Relaxed structures from a DFT study of a free-standing 0.79 nm thick (001) film of Mo2N (I41/amd); 12 atomic layers

They can include metastable forms, forms that only their symmetry keeps from distorting, and reference structures, such as a clean host or a free molecule. Many lattices were held, and may come from another functional.

A bulk crystal (Mo2N), relaxed in r2SCAN with the lattice free:
{"group": "I4_1/amd", "origin": 2, "cell": {"a": 4.255, "c": 7.925}, "sites": [["Mo", "8e", 0, 0.25, 0.1388], ["N", "4a", 0, 0.25, 0.875]]}

A bulk crystal (Mo2N), relaxed in PBEsol with the lattice free:
{"group": "I4_1/amd", "origin": 2, "cell": {"a": 4.211, "c": 7.939}, "sites": [["Mo", "8e", 0, 0.25, 0.1359], ["N", "4a", 0, 0.25, 0.875]]}

A bulk crystal (Mo2N), relaxed in RPBE with the lattice free:
{"group": "I4_1/amd", "origin": 2, "cell": {"a": 4.27, "c": 8.045}, "sites": [["Mo", "8e", 0, 0.25, 0.1362], ["N", "4a", 0, 0.25, 0.875]]}

A film (8 Mo and 4 N atoms), relaxed in PBEsol:
12
Lattice="4.2553 0 0 0 4.2553 0 0 0 21.2" pbc="T T F"
N 2.128 2.128 7.402
Mo 0 2.128 7.679
Mo 2.128 0 7.758
Mo 0 0 9.382
Mo 2.128 2.128 9.542
N 0 2.128 9.678
N 0 0 11.522
Mo 2.128 0 11.658
Mo 0 2.128 11.818
Mo 2.128 2.128 13.442
Mo 0 0 13.521
N 2.128 0 13.798

A film (8 Mo and 4 N atoms), relaxed in r2SCAN:
12
Lattice="4.2553 0 0 0 4.2553 0 0 0 21.2" pbc="T T F"
N 2.128 2.128 7.341
Mo 0 2.128 7.643
Mo 2.128 0 7.731
Mo 0 0 9.352
Mo 2.128 2.128 9.517
N 0 2.128 9.668
N 0 0 11.532
Mo 2.128 0 11.683
Mo 0 2.128 11.848
Mo 2.128 2.128 13.469
Mo 0 0 13.557
N 2.128 0 13.859
